Relaxed structures from a DFT study of gaseous GeH3(NCO); name: (isocyanato)germane

They can include metastable forms and fragments. An ion may have rearranged or come apart. Learned potentials proposed many of the starting structures.

The neutral form of GeH3(NCO) (1 C, 1 Ge, 3 H, 1 N and 1 O atoms, singlet), relaxed in ωB97X-D3(BJ):
7
pbc="F F F"
Ge 0.826 0.615 0.162
H 0.104 1.807 -0.47
H 1.13 0.86 1.639
H 2.087 0.243 -0.614
O -2.463 -1.524 -0.555
C -1.397 -1.155 -0.249
N -0.288 -0.845 0.086

The cation of GeH3(NCO) (1 C, 1 Ge, 3 H, 1 N and 1 O atoms, charge +1, doublet), relaxed in ωB97X-D3(BJ):
7
pbc="F F F"
Ge 1.151 0.425 -0.047
H 0.737 1.707 -0.745
H 1.763 0.513 1.335
H 1.617 -0.717 -0.942
O -2.877 -0.919 -0.092
C -1.779 -0.639 0.11
N -0.612 -0.371 0.382

The anion of GeH3(NCO) (1 C, 1 Ge, 3 H, 1 N and 1 O atoms, charge -1, doublet), relaxed in ωB97X-D3(BJ):
7
pbc="F F F"
Ge 1.056 0.194 -0.065
H 0.966 1.63 -0.659
H 1.378 0.39 1.445
H 2.516 -0.269 -0.624
O -2.783 -1.447 -0.41
C -1.966 -0.648 -0.034
N -1.166 0.15 0.346

The neutral form of GeH2(NCO) (1 C, 1 Ge, 2 H, 1 N and 1 O atoms, doublet), relaxed in ωB97X-D3(BJ):
6
pbc="F F F"
Ge 0.582 -0.849 0.74
H 0.899 -0.137 2.069
H 1.853 -1.36 0.036
O -2.067 1.155 -1.53
C -1.131 0.77 -0.946
N -0.137 0.423 -0.37

The cation of GeH2(NCO) (1 C, 1 Ge, 2 H, 1 N and 1 O atoms, charge +1, singlet), relaxed in ωB97X-D3(BJ):
6
pbc="F F F"
Ge 0.975 -0.128 0.626
H 1.289 -0.881 1.898
H 1.942 0.704 -0.196
O -2.135 0.449 -1.62
C -1.399 0.126 -0.81
N -0.672 -0.269 0.103

The anion of GeH2(NCO) (1 C, 1 Ge, 2 H, 1 N and 1 O atoms, charge -1, singlet), relaxed in ωB97X-D3(BJ):
6
pbc="F F F"
Ge 1.441 0.232 0.364
H 1.089 0.072 1.921
H 1.746 -1.333 0.192
O -2.413 0.62 -1.436
C -1.414 0.351 -0.828
N -0.45 0.057 -0.213
